Relaxed crystal structures

Bi4TiSi2O12 (I-42d), relaxed in r2SCAN:
{"group": "I-42d", "cell": {"a": 10.474, "c": 10.481}, "sites": [["Bi", "16e", 0.0913, 0.3349, 0.9579], ["Ti", "4a", 0, 0, 0], ["Si", "8d", 0.3766, 0.25, 0.125], ["O", "16e", 0.076, 0.3771, 0.1575], ["O", "16e", 0.2914, 0.306, 0.006], ["O", "16e", 0.1335, 0.5367, 0.9324]]}

Bi2Ti2O7 (Ima2), relaxed in r2SCAN:
{"group": "Ima2", "cell": {"a": 7.38, "b": 10.235, "c": 7.584}, "sites": [["Bi", "4a", 0, 0, 0], ["Bi", "4b", 0.25, 0.2062, 0.3333], ["Ti", "4a", 0, 0, 0.5672], ["Ti", "4b", 0.25, 0.7384, 0.8], ["O", "4b", 0.25, 0.0677, 0.5544], ["O", "4b", 0.25, 0.1322, 0.0053], ["O", "4b", 0.25, 0.6708, 0.5798], ["O", "8c", 0.0515, 0.6334, 0.891], ["O", "8c", 0.065, 0.6185, 0.2645]]}

Bi2TiTeO8 (P-1), relaxed in r2SCAN:
{"group": "P-1", "cell": {"a": 6.426, "b": 5.492, "c": 4.862, "alpha": 89.65, "beta": 112.22, "gamma": 102.97}, "sites": [["Bi", "2i", 0.4977, 0.7597, 0.2373], ["Ti", "1a", 0, 0, 0], ["Te", "1g", 0, 0.5, 0.5], ["O", "2i", 0.1147, 0.3084, 0.285], ["O", "2i", 0.1161, 0.7988, 0.3396], ["O", "2i", 0.3042, 0.0447, 0.9987], ["O", "2i", 0.3049, 0.5417, 0.8122]]}

Bi2TiWO8 (P2221), relaxed in r2SCAN:
{"group": "P222_1", "cell": {"a": 4.918, "b": 5.638, "c": 11.566}, "sites": [["Bi", "2a", 0.0162, 0, 0], ["Bi", "2b", 0.4642, 0.5, 0], ["Ti", "2c", 0, 0.5936, 0.25], ["W", "2d", 0.5, 0.1121, 0.25], ["O", "4e", 0.153, 0.3326, 0.9014], ["O", "4e", 0.2521, 0.0972, 0.6983], ["O", "4e", 0.2576, 0.3879, 0.3038], ["O", "4e", 0.3366, 0.1613, 0.0998]]}

Bi3TiF13 (P63/mcm), relaxed in r2SCAN:
{"group": "P6_3/mcm", "cell": {"a": 6.873, "c": 12.804}, "sites": [["Bi", "6g", 0.384, 0, 0.25], ["Ti", "2b", 0, 0, 0], ["F", "6g", 0.7277, 0, 0.25], ["F", "8h", "1/3", "2/3", 0.1553], ["F", "12k", 0.2232, 0, 0.0842]]}

Bi6TiF22 (P-1), relaxed in r2SCAN:
{"group": "P-1", "cell": {"a": 7.133, "b": 6.915, "c": 10.384, "alpha": 93.07, "beta": 76.9, "gamma": 117.21}, "sites": [["Bi", "2i", 0.2258, 0.0053, 0.3402], ["Bi", "2i", 0.894, 0.3602, 0.3059], ["Bi", "2i", 0.5181, 0.635, 0.3194], ["Ti", "1a", 0, 0, 0], ["F", "2i", 0.5955, 0.0354, 0.3425], ["F", "2i", 0.2619, 0.3414, 0.2562], ["F", "2i", 0.9085, 0.7027, 0.3422], ["F", "2i", 0.299, 0.7274, 0.2304], ["F", "2i", 0.659, 0.3911, 0.2174], ["F", "2i", 0.9319, 0.0876, 0.4308], ["F", "2i", 0.4127, 0.3131, 0.4559], ["F", "2i", 0.225, 0.6329, 0.4739], ["F", "2i", 0.1413, -0.0188, 0.1268], ["F", "2i", 0.9521, 0.2194, 0.0929], ["F", "2i", 0.7377, 0.7941, 0.1025]]}

Bi6TiF22 (P-1), relaxed in r2SCAN:
{"group": "P-1", "cell": {"a": 7.163, "b": 7.025, "c": 10.195, "alpha": 94.06, "beta": 74.16, "gamma": 119.77}, "sites": [["Bi", "2i", 0.2309, -0.0354, 0.3462], ["Bi", "2i", 0.9303, 0.3707, 0.2933], ["Bi", "2i", 0.5752, 0.6399, 0.316], ["Ti", "1a", 0, 0, 0], ["F", "2i", 0.5922, 0.0322, 0.3065], ["F", "2i", 0.2859, 0.3742, 0.2612], ["F", "2i", 0.8811, 0.6656, 0.3936], ["F", "2i", 0.2213, 0.7016, 0.1976], ["F", "2i", 0.7375, 0.4612, 0.1914], ["F", "2i", 0.9, 0.0509, 0.4243], ["F", "2i", 0.4727, 0.3273, 0.4383], ["F", "2i", 0.2311, 0.6843, 0.4462], ["F", "2i", 0.0447, -0.05, 0.1631], ["F", "2i", 0.972, 0.2403, 0.0786], ["F", "2i", 0.6976, 0.8066, 0.079]]}
